Relaxed crystal structures

AcPd2 (I4/mmm), relaxed in r2SCAN:
{"group": "I4/mmm", "cell": {"a": 4.331, "c": 14.731}, "sites": [["Ac", "4e", 0, 0, 0.1533], ["Pd", "4e", 0, 0, 0.3767], ["Pd", "4c", 0, 0.5, 0]]}

ThPd2 (Cmcm), relaxed in r2SCAN:
{"group": "Cmcm", "cell": {"a": 4.126, "b": 57.853, "c": 4.174}, "sites": [["Pd", "4c", 0, 0.0187, 0.25], ["Th", "4c", 0, 0.4727, 0.25], ["Th", "4c", 0, 0.0748, 0.25], ["Pd", "4c", 0, 0.4206, 0.25], ["Pd", "4c", 0, 0.6137, 0.25], ["Pd", "4c", 0, 0.8863, 0.25], ["Th", "4c", 0, 0.1502, 0.25], ["Pd", "4c", 0, 0.3501, 0.25], ["Pd", "4c", 0, 0.6861, 0.25], ["Pd", "4c", 0, 0.814, 0.25], ["Th", "4c", 0, 0.2258, 0.25], ["Pd", "4c", 0, 0.2797, 0.25]]}

ThPd2 (I4/mmm), relaxed in r2SCAN:
{"group": "I4/mmm", "cell": {"a": 4.076, "c": 23.33}, "sites": [["Th", "2a", 0, 0, 0], ["Pd", "8g", 0, 0.5, 0.0872], ["Th", "4e", 0, 0, 0.1889], ["Pd", "4e", 0, 0, 0.3254]]}

PuPd2 (I4/mmm), relaxed in PBEsol:
{"group": "I4/mmm", "cell": {"a": 4.06, "c": 13.783}, "sites": [["Pu", "4e", 0, 0, 0.1582], ["Pd", "4e", 0, 0, 0.3644], ["Pd", "4c", 0, 0.5, 0]]}
